Relaxed structures from a DFT study of the etch step (*O)Si(OH)3 + HF(g) → *OH + SiF(OH)3(g) (HF breaking the last Si-O back bond; once the site has reacted with 1 H2O) on α-quartz SiO2(0001) with 9.7 geminal silanols per nm²

They can include metastable forms, forms that only their symmetry keeps from distorting, and reference structures, such as a clean host or a free molecule. Many lattices were held, and may come from another functional. Learned potentials proposed many of the starting structures, and made any amorphous part.

A slab (1 F, 31 H, 85 O and 35 Si atoms), relaxed in r2SCAN+rVV10 with the first 56 atoms held:
152
Lattice="12.8783 0 0 -6.4392 11.153 0 0 0 25" pbc="T T F"
O 4.898 0.035 6
H 0.004 0.703 6.009
O 0.299 1.628 6
H 8.283 2.296 6.009
O 8.578 3.221 6
H 3.683 3.89 6.009
O 3.978 4.815 6
H -0.916 5.483 6.009
O -0.621 6.408 6
H 7.363 7.076 6.009
O 7.658 8.001 6
H 2.764 8.669 6.009
O 3.058 9.595 6
H -1.836 10.263 6.009
H 6.634 0.006 6.192
H 2.035 1.599 6.192
H 10.314 3.192 6.192
H 5.714 4.786 6.192
H 1.115 6.379 6.192
H -3.484 7.972 6.192
H 4.794 9.565 6.192
O 7.541 0.274 6.441
O 2.942 1.867 6.441
O -1.658 3.46 6.441
O 6.621 5.053 6.441
O 2.022 6.647 6.441
O -2.578 8.24 6.441
O 5.701 9.833 6.441
Si 4.106 0.968 7.098
Si -0.493 2.562 7.098
Si 7.786 4.155 7.098
Si 3.187 5.748 7.098
Si -1.413 7.341 7.098
Si 6.866 8.935 7.098
Si 2.267 10.528 7.098
O 9.677 0.513 7.697
O 5.077 2.107 7.697
O 0.478 3.7 7.697
O 8.757 5.293 7.697
O 4.157 6.887 7.697
O -0.442 8.48 7.697
O -5.042 10.073 7.697
O -0.869 1.538 8.291
O 7.41 3.131 8.291
O 2.81 4.724 8.291
O -1.789 6.317 8.291
O 6.49 7.911 8.291
O 1.891 9.504 8.291
O -2.709 11.097 8.291
Si 10.744 0.739 8.89
Si 6.144 2.333 8.89
Si 1.545 3.926 8.89
Si -3.054 5.519 8.89
Si 5.225 7.113 8.89
Si 0.625 8.706 8.89
Si -3.974 10.299 8.89
O 6.605 0.908 9.488
O 2.053 2.534 9.544
O 10.309 4.101 9.475
O 5.707 5.699 9.491
O 1.098 7.288 9.489
O -3.501 8.877 9.466
O 4.795 10.465 9.453
O 10.054 1.569 10.088
O 5.483 3.166 10.105
O 0.861 4.765 10.088
O 9.141 6.373 10.101
O 4.471 7.927 10.054
O -0.051 9.54 10.099
O -4.631 11.147 10.099
Si 4.427 9.424 10.635
Si 1.796 1.475 10.736
Si 10.022 3.067 10.684
Si 5.44 4.663 10.703
Si 0.859 6.254 10.708
Si -3.74 7.875 10.712
Si -0.108 11.032 10.704
O 2.958 9.71 11.231
O 8.573 3.307 11.342
O 4.876 0.072 11.38
O 0.327 1.65 11.41
O 3.984 4.836 11.376
O -0.566 6.453 11.434
O 7.746 8.205 11.466
O -2.517 8.119 11.744
O -1.709 3.283 11.799
O 6.58 4.92 11.819
O 2.018 6.489 11.808
O 5.506 9.58 11.805
O 7.435 0.135 11.859
O 2.888 1.624 11.93
Si 2.344 10.61 12.426
Si -0.422 2.619 12.487
Si 7.88 4.233 12.476
Si 3.29 5.778 12.495
Si -1.291 7.407 12.515
Si 6.855 9.065 12.521
Si 4.188 0.91 12.577
H 0.634 0.066 12.663
O 9.843 0.566 12.917
O 0.623 3.738 12.97
O 8.943 5.32 13.007
O 4.367 6.853 13.007
O -5.309 10.458 12.996
O -0.262 8.52 13.08
O 5.213 1.994 13.183
H -3.32 9.347 13.49
O 7.435 3.342 13.74
O 2.01 9.698 13.716
O -0.837 1.715 13.762
O 2.817 4.928 13.787
O -1.797 6.596 13.811
O 6.467 8.192 13.81
O -2.633 11.032 13.792
F -3.778 8.667 13.96
Si 10.751 0.845 14.245
Si 1.536 4.073 14.271
Si -2.993 5.615 14.303
Si 5.271 7.232 14.305
Si 0.781 8.823 14.289
Si 6.248 2.44 14.352
O -2.133 4.341 14.842
O 1.488 7.525 14.939
O 4.961 10.697 14.914
H -5.201 10.895 14.851
O 2.193 2.786 14.986
O 6.069 6.001 14.983
O 7.071 1.235 15.059
H 10.322 3.502 15.124
H 1.046 6.665 15.126
H 4.533 9.847 15.13
H 6.741 0.323 15.22
H -0.337 4.806 15.228
H 5.682 5.127 15.204
H 8.917 1.608 15.279
O 9.878 1.788 15.254
H 1.694 2.019 15.312
O 0.623 5 15.264
H 3.358 7.827 15.299
O 4.306 8.057 15.335
O 5.44 3.42 15.383
H 8.037 6.289 15.357
O 0.056 9.776 15.399
Si -3.053 11.007 15.383
O 9.003 6.287 15.479
O 1.8 0.122 15.554
H 4.587 3.063 15.673
H -0.842 9.533 15.717
H -3.019 8.809 15.869
O -2.527 9.617 16.077
O 4.219 1.019 16.155
H 4.709 0.76 16.94

A slab (1 F, 31 H, 85 O and 35 Si atoms), relaxed in r2SCAN+rVV10 with the first 56 atoms held:
152
Lattice="12.8783 0 0 -6.4392 11.153 0 0 0 25" pbc="T T F"
O 4.898 0.035 6
H 0.004 0.703 6.009
O 0.299 1.628 6
H 8.283 2.296 6.009
O 8.578 3.221 6
H 3.683 3.89 6.009
O 3.978 4.815 6
H -0.916 5.483 6.009
O -0.621 6.408 6
H 7.363 7.076 6.009
O 7.658 8.001 6
H 2.764 8.669 6.009
O 3.058 9.595 6
H -1.836 10.263 6.009
H 6.634 0.006 6.192
H 2.035 1.599 6.192
H 10.314 3.192 6.192
H 5.714 4.786 6.192
H 1.115 6.379 6.192
H -3.484 7.972 6.192
H 4.794 9.565 6.192
O 7.541 0.274 6.441
O 2.942 1.867 6.441
O -1.658 3.46 6.441
O 6.621 5.053 6.441
O 2.022 6.647 6.441
O -2.578 8.24 6.441
O 5.701 9.833 6.441
Si 4.106 0.968 7.098
Si -0.493 2.562 7.098
Si 7.786 4.155 7.098
Si 3.187 5.748 7.098
Si -1.413 7.341 7.098
Si 6.866 8.935 7.098
Si 2.267 10.528 7.098
O 9.677 0.513 7.697
O 5.077 2.107 7.697
O 0.478 3.7 7.697
O 8.757 5.293 7.697
O 4.157 6.887 7.697
O -0.442 8.48 7.697
O -5.042 10.073 7.697
O -0.869 1.538 8.291
O 7.41 3.131 8.291
O 2.81 4.724 8.291
O -1.789 6.317 8.291
O 6.49 7.911 8.291
O 1.891 9.504 8.291
O -2.709 11.097 8.291
Si 10.744 0.739 8.89
Si 6.144 2.333 8.89
Si 1.545 3.926 8.89
Si -3.054 5.519 8.89
Si 5.225 7.113 8.89
Si 0.625 8.706 8.89
Si -3.974 10.299 8.89
O 6.625 0.912 9.486
O 2.063 2.521 9.489
O 10.3 4.109 9.504
O 5.708 5.7 9.493
O 1.088 7.287 9.499
O -3.48 8.89 9.488
O 4.795 10.468 9.467
O 10.056 1.573 10.088
O 5.48 3.162 10.106
O 0.857 4.762 10.095
O 9.139 6.382 10.095
O 4.472 7.926 10.055
O -0.064 9.537 10.092
O -4.648 11.142 10.089
Si 4.401 9.422 10.635
Si 1.751 1.485 10.686
Si 10.003 3.063 10.704
Si 5.431 4.661 10.701
Si 0.834 6.255 10.719
Si -3.744 7.876 10.72
Si -0.124 11.031 10.688
O 2.917 9.698 11.197
O 4.834 0.087 11.302
O 0.275 1.719 11.29
O 8.542 3.278 11.348
O 3.968 4.834 11.359
O -0.59 6.48 11.447
O 7.716 8.213 11.431
O 6.563 4.911 11.826
O 1.994 6.475 11.823
O -2.59 8.096 11.827
O 5.445 9.559 11.845
O 7.39 0.102 11.877
O 2.854 1.676 11.867
O -1.754 3.27 11.852
Si 2.303 10.563 12.42
Si 4.133 0.918 12.491
Si -0.433 2.586 12.46
Si 7.84 4.186 12.496
Si 3.271 5.757 12.493
Si 6.818 9.031 12.491
Si -1.334 7.397 12.56
O 9.816 0.506 12.914
O -5.279 10.418 12.908
O 0.624 3.663 13.008
O 8.917 5.253 13.043
O 4.352 6.831 13.007
O 5.197 1.866 13.193
O -0.314 8.504 13.151
H -3.852 10.629 13.225
H -5.851 11.072 13.346
O -2.948 10.975 13.582
O -0.802 1.591 13.69
O 7.357 3.287 13.736
O 2.001 9.621 13.692
O 2.816 4.885 13.774
O -1.829 6.545 13.833
O 6.489 8.145 13.79
Si 10.766 0.77 14.208
Si 1.57 3.991 14.288
Si -2.995 5.53 14.326
Si 5.283 7.187 14.29
Si 0.779 8.774 14.326
Si 6.206 2.347 14.375
F -3.77 9.137 14.738
O -2.101 4.262 14.825
O 1.498 7.455 14.928
O 5.017 10.624 14.86
O 2.304 2.727 14.969
O 6.058 5.939 14.96
O 7.124 1.197 15.06
H 10.362 3.426 15.126
H 1.06 6.601 15.137
H 4.583 9.778 15.095
O 9.923 1.701 15.248
H 5.658 5.071 15.177
H 6.784 0.301 15.278
H 8.952 1.552 15.254
H -0.3 4.71 15.252
O 0.662 4.892 15.309
H 3.394 7.801 15.311
O 4.344 8.03 15.333
H 1.915 1.92 15.357
O 5.343 3.312 15.376
H 8.052 6.222 15.391
Si -3.112 10.511 15.39
H 4.417 3.03 15.467
O 9.008 6.135 15.539
O 0.148 9.735 15.472
O 4.382 0.643 15.655
O 1.912 0.106 15.835
H -5.324 10.717 15.789
H -0.7 9.528 15.939
O -2.288 9.559 16.524
H 4.722 0.631 16.556
H -2.655 8.667 16.574

A slab (1 F, 31 H, 85 O and 35 Si atoms), relaxed in r2SCAN+rVV10 with the first 56 atoms held:
152
Lattice="12.8783 0 0 -6.4392 11.153 0 0 0 25" pbc="T T F"
O 4.898 0.035 6
H 0.004 0.703 6.009
O 0.299 1.628 6
H 8.283 2.296 6.009
O 8.578 3.221 6
H 3.683 3.89 6.009
O 3.978 4.815 6
H -0.916 5.483 6.009
O -0.621 6.408 6
H 7.363 7.076 6.009
O 7.658 8.001 6
H 2.764 8.669 6.009
O 3.058 9.595 6
H -1.836 10.263 6.009
H 6.634 0.006 6.192
H 2.035 1.599 6.192
H 10.314 3.192 6.192
H 5.714 4.786 6.192
H 1.115 6.379 6.192
H -3.484 7.972 6.192
H 4.794 9.565 6.192
O 7.541 0.274 6.441
O 2.942 1.867 6.441
O -1.658 3.46 6.441
O 6.621 5.053 6.441
O 2.022 6.647 6.441
O -2.578 8.24 6.441
O 5.701 9.833 6.441
Si 4.106 0.968 7.098
Si -0.493 2.562 7.098
Si 7.786 4.155 7.098
Si 3.187 5.748 7.098
Si -1.413 7.341 7.098
Si 6.866 8.935 7.098
Si 2.267 10.528 7.098
O 9.677 0.513 7.697
O 5.077 2.107 7.697
O 0.478 3.7 7.697
O 8.757 5.293 7.697
O 4.157 6.887 7.697
O -0.442 8.48 7.697
O -5.042 10.073 7.697
O -0.869 1.538 8.291
O 7.41 3.131 8.291
O 2.81 4.724 8.291
O -1.789 6.317 8.291
O 6.49 7.911 8.291
O 1.891 9.504 8.291
O -2.709 11.097 8.291
Si 10.744 0.739 8.89
Si 6.144 2.333 8.89
Si 1.545 3.926 8.89
Si -3.054 5.519 8.89
Si 5.225 7.113 8.89
Si 0.625 8.706 8.89
Si -3.974 10.299 8.89
O 6.69 0.917 9.433
O 2.037 2.529 9.545
O 10.29 4.102 9.494
O 5.684 5.685 9.479
O 1.088 7.293 9.509
O -3.502 8.875 9.467
O 4.786 10.471 9.474
O 10.051 1.57 10.09
O 5.474 3.153 10.11
O 0.842 4.765 10.079
O 9.136 6.367 10.095
O 4.532 7.942 10.09
O -0.059 9.547 10.082
O -4.651 11.136 10.095
Si -0.09 11.056 10.64
Si 1.75 1.464 10.738
Si 10.001 3.062 10.698
Si 5.415 4.657 10.695
Si 0.807 6.245 10.709
Si -3.772 7.866 10.698
Si 4.477 9.441 10.68
O 4.87 0.192 11.191
O 3.006 9.676 11.308
O 0.275 1.677 11.37
O 8.543 3.276 11.363
O 3.961 4.846 11.375
O -0.646 6.439 11.395
O 7.681 8.141 11.41
O 7.428 0.117 11.828
O -1.749 3.285 11.832
O 6.556 4.92 11.81
O 1.945 6.454 11.84
O -2.613 8.12 11.796
O 5.579 9.663 11.835
O 2.848 1.622 11.924
Si 2.316 10.596 12.445
Si 4.192 0.905 12.474
Si -0.445 2.602 12.483
Si 7.846 4.222 12.476
Si 3.245 5.767 12.497
Si -1.342 7.413 12.483
Si 6.903 9.035 12.513
O 9.803 0.561 12.944
O 0.603 3.715 12.988
O 8.925 5.305 12.987
O 4.295 6.873 13.012
O -0.247 8.492 12.966
O -4.98 10.201 13.047
O 5.218 1.976 13.106
H -3.305 10.406 13.443
O -2.514 10.952 13.638
O -0.893 1.754 13.791
O 7.364 3.39 13.773
O 2.801 4.912 13.799
O -1.845 6.649 13.816
O 6.446 8.172 13.798
O 1.925 9.738 13.757
H -5.209 10.619 13.911
Si 10.675 0.924 14.259
Si 6.159 2.465 14.326
Si 1.512 4.061 14.285
Si -3.067 5.697 14.292
Si 5.208 7.265 14.295
Si 0.627 8.909 14.265
H -1.191 10.102 14.791
O 2.182 2.771 15.008
O -2.275 4.463 14.984
O 5.948 6.021 15.019
O 4.875 10.808 15.04
O 6.975 1.299 15.103
O 1.305 7.7 15.097
O 9.779 1.88 15.23
H 1.683 1.967 15.229
H 10.19 3.593 15.174
H 5.543 5.146 15.194
H 7.882 6.299 15.247
H 0.907 6.816 15.233
O -0.319 9.885 15.177
H 4.497 9.906 15.154
H 6.622 0.398 15.273
H 8.821 1.682 15.27
H 4.283 3.163 15.328
O 5.228 3.389 15.306
H -0.348 4.817 15.269
O 0.61 5.008 15.269
O 8.834 6.515 15.31
H 3.317 7.968 15.291
O 4.27 8.177 15.284
O 1.054 0.051 15.53
H -6.367 11.087 15.497
H -4.379 8.139 16.146
F -3.104 10.751 16.513
O -4.845 8.785 16.705
Si -4.629 10.372 16.733
O -5.188 10.964 18.128
H -5.177 10.383 18.891

A slab (1 F, 31 H, 85 O and 35 Si atoms), relaxed in r2SCAN+rVV10 with the first 56 atoms held:
152
Lattice="12.8783 0 0 -6.4392 11.153 0 0 0 25" pbc="T T F"
O 4.898 0.035 6
H 0.004 0.703 6.009
O 0.299 1.628 6
H 8.283 2.296 6.009
O 8.578 3.221 6
H 3.683 3.89 6.009
O 3.978 4.815 6
H -0.916 5.483 6.009
O -0.621 6.408 6
H 7.363 7.076 6.009
O 7.658 8.001 6
H 2.764 8.669 6.009
O 3.058 9.595 6
H -1.836 10.263 6.009
H 6.634 0.006 6.192
H 2.035 1.599 6.192
H 10.314 3.192 6.192
H 5.714 4.786 6.192
H 1.115 6.379 6.192
H -3.484 7.972 6.192
H 4.794 9.565 6.192
O 7.541 0.274 6.441
O 2.942 1.867 6.441
O -1.658 3.46 6.441
O 6.621 5.053 6.441
O 2.022 6.647 6.441
O -2.578 8.24 6.441
O 5.701 9.833 6.441
Si 4.106 0.968 7.098
Si -0.493 2.562 7.098
Si 7.786 4.155 7.098
Si 3.187 5.748 7.098
Si -1.413 7.341 7.098
Si 6.866 8.935 7.098
Si 2.267 10.528 7.098
O 9.677 0.513 7.697
O 5.077 2.107 7.697
O 0.478 3.7 7.697
O 8.757 5.293 7.697
O 4.157 6.887 7.697
O -0.442 8.48 7.697
O -5.042 10.073 7.697
O -0.869 1.538 8.291
O 7.41 3.131 8.291
O 2.81 4.724 8.291
O -1.789 6.317 8.291
O 6.49 7.911 8.291
O 1.891 9.504 8.291
O -2.709 11.097 8.291
Si 10.744 0.739 8.89
Si 6.144 2.333 8.89
Si 1.545 3.926 8.89
Si -3.054 5.519 8.89
Si 5.225 7.113 8.89
Si 0.625 8.706 8.89
Si -3.974 10.299 8.89
O 6.637 0.91 9.462
O 2.043 2.525 9.519
O 10.3 4.103 9.489
O 5.704 5.691 9.478
O 1.083 7.287 9.497
O -3.482 8.89 9.498
O 4.793 10.467 9.461
O 10.063 1.571 10.093
O 5.461 3.154 10.099
O 0.847 4.769 10.088
O 9.154 6.369 10.1
O 4.494 7.932 10.068
O -0.052 9.541 10.099
O -4.653 11.143 10.09
Si 1.743 1.477 10.719
Si 10.016 3.065 10.698
Si 5.405 4.656 10.682
Si 0.821 6.256 10.714
Si -3.765 7.861 10.713
Si 4.44 9.431 10.651
Si -0.101 11.045 10.678
O 2.964 9.7 11.242
O 4.87 0.118 11.305
O 0.276 1.715 11.346
O 8.545 3.274 11.335
O 3.943 4.858 11.332
O -0.615 6.485 11.432
O 7.668 8.116 11.386
O 7.434 0.144 11.841
O -1.741 3.301 11.838
O 6.53 4.888 11.817
O 1.969 6.487 11.828
O 5.511 9.605 11.834
O 2.859 1.656 11.886
O -2.627 8.097 11.852
Si 2.336 10.616 12.42
Si 4.166 0.94 12.504
Si -0.432 2.615 12.489
Si 7.831 4.192 12.457
Si 3.267 5.785 12.475
Si -1.335 7.417 12.539
Si 6.866 9.021 12.472
O 9.85 0.555 12.913
O -5.15 10.297 12.947
H -4.183 10.275 12.908
O 0.622 3.722 13.006
O 8.891 5.302 12.955
O 4.355 6.859 12.977
O 5.195 1.997 13.139
O -0.287 8.477 13.149
O -2.714 11.021 13.644
O 1.975 9.725 13.713
O -0.859 1.754 13.785
O 7.395 3.338 13.754
O 2.84 4.917 13.768
O -1.849 6.563 13.838
O 6.498 8.148 13.778
Si 10.753 0.848 14.241
Si 6.193 2.43 14.342
Si 1.583 4.037 14.275
Si -3.128 5.632 14.284
Si 5.267 7.225 14.271
Si 0.798 8.812 14.321
O 1.605 7.521 14.882
O 5.001 10.714 14.913
O 7.022 1.227 15.04
O 2.31 2.761 14.954
O -2.385 4.388 14.987
O 6.039 5.978 14.962
H -5.415 10.956 15.006
H 10.117 3.494 15.143
H 4.579 9.858 15.122
O 9.835 1.755 15.249
H 1.86 1.935 15.222
H 5.635 5.112 15.182
H 1.156 6.726 15.235
Si -3.165 10.773 15.197
H 6.616 0.39 15.341
H 8.879 1.545 15.261
O 0.735 4.945 15.335
H 7.894 6.389 15.266
O 8.856 6.567 15.272
H -1.295 7.007 15.301
H 3.375 7.864 15.261
O 4.331 8.077 15.3
H 4.37 3.146 15.387
O 5.315 3.376 15.351
H -0.213 4.762 15.428
O 1.768 0.17 15.511
H -3.519 8.467 15.486
O -2.911 9.223 15.549
O 0.073 9.721 15.465
H -0.668 9.29 15.918
O 4.296 0.549 16.058
F -0.918 7.194 16.154
H 4.119 0.691 16.991

A slab (1 F, 31 H, 85 O and 35 Si atoms), relaxed in r2SCAN+rVV10 with the first 56 atoms held:
152
Lattice="12.8783 0 0 -6.4392 11.153 0 0 0 25" pbc="T T F"
O 4.898 0.035 6
H 0.004 0.703 6.009
O 0.299 1.628 6
H 8.283 2.296 6.009
O 8.578 3.221 6
H 3.683 3.89 6.009
O 3.978 4.815 6
H -0.916 5.483 6.009
O -0.621 6.408 6
H 7.363 7.076 6.009
O 7.658 8.001 6
H 2.764 8.669 6.009
O 3.058 9.595 6
H -1.836 10.263 6.009
H 6.634 0.006 6.192
H 2.035 1.599 6.192
H 10.314 3.192 6.192
H 5.714 4.786 6.192
H 1.115 6.379 6.192
H -3.484 7.972 6.192
H 4.794 9.565 6.192
O 7.541 0.274 6.441
O 2.942 1.867 6.441
O -1.658 3.46 6.441
O 6.621 5.053 6.441
O 2.022 6.647 6.441
O -2.578 8.24 6.441
O 5.701 9.833 6.441
Si 4.106 0.968 7.098
Si -0.493 2.562 7.098
Si 7.786 4.155 7.098
Si 3.187 5.748 7.098
Si -1.413 7.341 7.098
Si 6.866 8.935 7.098
Si 2.267 10.528 7.098
O 9.677 0.513 7.697
O 5.077 2.107 7.697
O 0.478 3.7 7.697
O 8.757 5.293 7.697
O 4.157 6.887 7.697
O -0.442 8.48 7.697
O -5.042 10.073 7.697
O -0.869 1.538 8.291
O 7.41 3.131 8.291
O 2.81 4.724 8.291
O -1.789 6.317 8.291
O 6.49 7.911 8.291
O 1.891 9.504 8.291
O -2.709 11.097 8.291
Si 10.744 0.739 8.89
Si 6.144 2.333 8.89
Si 1.545 3.926 8.89
Si -3.054 5.519 8.89
Si 5.225 7.113 8.89
Si 0.625 8.706 8.89
Si -3.974 10.299 8.89
O 4.783 10.456 9.435
O 6.6 0.909 9.497
O 2.06 2.529 9.519
O 10.306 4.107 9.488
O 5.714 5.699 9.485
O 1.105 7.29 9.488
O -3.471 8.893 9.507
O 10.052 1.569 10.087
O 5.479 3.17 10.102
O 0.849 4.765 10.081
O 9.139 6.378 10.098
O 4.483 7.926 10.062
O -0.065 9.538 10.097
O -4.646 11.146 10.085
Si 4.419 9.43 10.629
Si 1.751 1.478 10.718
Si 10.009 3.064 10.691
Si 5.429 4.668 10.698
Si 0.837 6.251 10.694
Si -3.788 7.868 10.711
Si -0.121 11.031 10.71
O 2.939 9.699 11.212
O 0.271 1.727 11.306
O 8.542 3.301 11.317
O 4.863 0.075 11.389
O 3.967 4.862 11.355
O -0.622 6.473 11.365
O 7.695 8.197 11.446
O -1.755 3.283 11.833
O 6.563 4.922 11.824
O 1.961 6.471 11.831
O 5.482 9.628 11.802
O 7.423 0.119 11.867
O 2.864 1.651 11.892
O -2.633 8.061 11.881
Si 2.334 10.586 12.423
Si -0.439 2.6 12.467
Si 7.863 4.219 12.466
Si 3.261 5.775 12.492
Si -1.295 7.35 12.529
Si 6.831 9.111 12.501
Si 4.156 0.946 12.556
O 9.838 0.526 12.927
O -5.296 10.482 12.906
O 0.603 3.728 12.959
O 8.947 5.291 12.998
O 4.316 6.869 13.007
O -0.285 8.474 13.081
H -4.352 10.458 13.115
O 5.195 2 13.181
H -3.361 8.379 13.178
O 7.426 3.328 13.732
O 1.995 9.652 13.697
O -0.84 1.708 13.751
O 2.81 4.9 13.773
O -1.792 6.523 13.816
O 6.414 8.234 13.784
O -2.765 11.087 13.751
F -3.851 8.5 14.003
Si 10.774 0.816 14.233
Si 1.525 4.046 14.254
Si -2.983 5.517 14.306
Si 5.248 7.247 14.287
Si 0.765 8.796 14.287
Si 6.239 2.431 14.351
O -2.106 4.25 14.812
O 6.071 6.013 14.932
O 5.005 10.679 14.911
O 7.064 1.219 15.038
O 2.181 2.753 14.961
O 1.462 7.501 14.953
H -5.363 10.883 15.021
H 10.354 3.411 15.109
H 1.026 6.637 15.138
H 4.567 9.838 15.144
H 6.72 0.316 15.214
H -0.334 4.76 15.233
H 5.687 5.145 15.177
H 8.927 1.568 15.266
O 9.89 1.736 15.26
H 1.666 2.008 15.309
O 0.624 4.968 15.264
H 8.063 6.241 15.346
H 3.35 7.82 15.32
O 4.298 8.047 15.35
O 5.439 3.413 15.388
O 0.032 9.765 15.375
Si -3.107 10.98 15.35
O 9.014 6.121 15.516
O 1.756 0.091 15.614
H 4.575 3.07 15.658
H -3.018 8.77 15.74
H -0.875 9.534 15.681
O -2.555 9.58 15.999
O 4.205 0.972 16.109
H 4.567 0.748 16.971

A slab (1 F, 31 H, 85 O and 35 Si atoms), relaxed in r2SCAN+rVV10 with the first 56 atoms held:
152
Lattice="12.8783 0 0 -6.4392 11.153 0 0 0 25" pbc="T T F"
O 4.898 0.035 6
H 0.004 0.703 6.009
O 0.299 1.628 6
H 8.283 2.296 6.009
O 8.578 3.221 6
H 3.683 3.89 6.009
O 3.978 4.815 6
H -0.916 5.483 6.009
O -0.621 6.408 6
H 7.363 7.076 6.009
O 7.658 8.001 6
H 2.764 8.669 6.009
O 3.058 9.595 6
H -1.836 10.263 6.009
H 6.634 0.006 6.192
H 2.035 1.599 6.192
H 10.314 3.192 6.192
H 5.714 4.786 6.192
H 1.115 6.379 6.192
H -3.484 7.972 6.192
H 4.794 9.565 6.192
O 7.541 0.274 6.441
O 2.942 1.867 6.441
O -1.658 3.46 6.441
O 6.621 5.053 6.441
O 2.022 6.647 6.441
O -2.578 8.24 6.441
O 5.701 9.833 6.441
Si 4.106 0.968 7.098
Si -0.493 2.562 7.098
Si 7.786 4.155 7.098
Si 3.187 5.748 7.098
Si -1.413 7.341 7.098
Si 6.866 8.935 7.098
Si 2.267 10.528 7.098
O 9.677 0.513 7.697
O 5.077 2.107 7.697
O 0.478 3.7 7.697
O 8.757 5.293 7.697
O 4.157 6.887 7.697
O -0.442 8.48 7.697
O -5.042 10.073 7.697
O -0.869 1.538 8.291
O 7.41 3.131 8.291
O 2.81 4.724 8.291
O -1.789 6.317 8.291
O 6.49 7.911 8.291
O 1.891 9.504 8.291
O -2.709 11.097 8.291
Si 10.744 0.739 8.89
Si 6.144 2.333 8.89
Si 1.545 3.926 8.89
Si -3.054 5.519 8.89
Si 5.225 7.113 8.89
Si 0.625 8.706 8.89
Si -3.974 10.299 8.89
O 6.622 0.909 9.476
O 2.033 2.528 9.535
O 10.297 4.101 9.484
O 5.71 5.705 9.504
O 1.132 7.295 9.484
O -3.484 8.889 9.491
O 4.788 10.467 9.465
O 4.458 7.926 10.047
O 10.05 1.574 10.087
O 5.48 3.167 10.102
O 0.859 4.77 10.085
O 9.144 6.375 10.098
O -0.059 9.537 10.094
O -4.651 11.144 10.089
Si 4.39 9.419 10.63
Si 1.779 1.471 10.725
Si 10.013 3.068 10.694
Si 5.433 4.661 10.709
Si 0.854 6.263 10.697
Si -3.762 7.872 10.719
Si -0.117 11.035 10.689
O 2.919 9.703 11.218
O 4.856 0.092 11.323
O 0.314 1.619 11.423
O 8.578 3.314 11.382
O 3.97 4.839 11.367
O -0.598 6.511 11.352
O 7.68 8.174 11.401
O -1.709 3.282 11.802
O 6.564 4.903 11.837
O 1.986 6.459 11.836
O -2.62 8.085 11.845
O 5.448 9.563 11.826
O 7.413 0.135 11.858
O 2.87 1.637 11.908
Si 2.319 10.604 12.424
Si 4.17 0.905 12.54
Si -0.434 2.599 12.49
Si 7.854 4.218 12.517
Si 3.275 5.754 12.508
Si -1.304 7.414 12.491
Si 6.811 9.017 12.475
H 0.708 0.012 12.594
O 9.839 0.546 12.904
O 0.609 3.72 12.977
O 4.352 6.825 13.031
O -0.262 8.516 13.046
O -5.305 10.377 12.968
O 5.199 1.998 13.13
O 8.887 5.323 13.077
O 1.993 9.696 13.717
O -2.659 11.038 13.724
O -0.866 1.726 13.778
O 7.4 3.318 13.771
O 2.822 4.864 13.785
O -1.721 6.509 13.759
O 6.51 8.124 13.774
Si 10.723 0.841 14.244
Si 6.21 2.386 14.337
Si 1.539 4.018 14.273
Si -3.01 5.7 14.313
Si 5.288 7.206 14.313
Si 0.78 8.783 14.266
H -5.179 10.739 14.611
O 1.531 7.466 14.835
O 4.944 10.71 14.933
O 7.039 1.151 14.984
O 2.181 2.692 14.955
O 6.057 5.959 14.991
O -2.324 4.433 15.053
H 1.08 6.639 15.106
H 4.545 9.843 15.144
H 6.658 0.29 15.25
O 9.823 1.792 15.223
H 10.15 3.547 15.173
H 5.645 5.11 15.236
Si -3.083 10.704 15.242
H 8.869 1.575 15.25
H -0.312 4.767 15.297
O 0.652 4.922 15.309
O -3.77 6.744 15.31
H 3.386 7.847 15.263
O 4.335 8.071 15.319
H 1.632 2.005 15.354
O 5.379 3.299 15.411
H 8.149 6.673 15.44
O 0.032 9.642 15.43
O -4.697 10.887 15.462
H 4.502 2.955 15.635
H -3.134 8.395 15.587
H -0.881 9.341 15.644
O -2.596 9.216 15.674
O 4.174 0.615 16.17
H -5.398 9.553 16.287
F 7.263 8.697 16.625
H 4.32 0.399 17.094
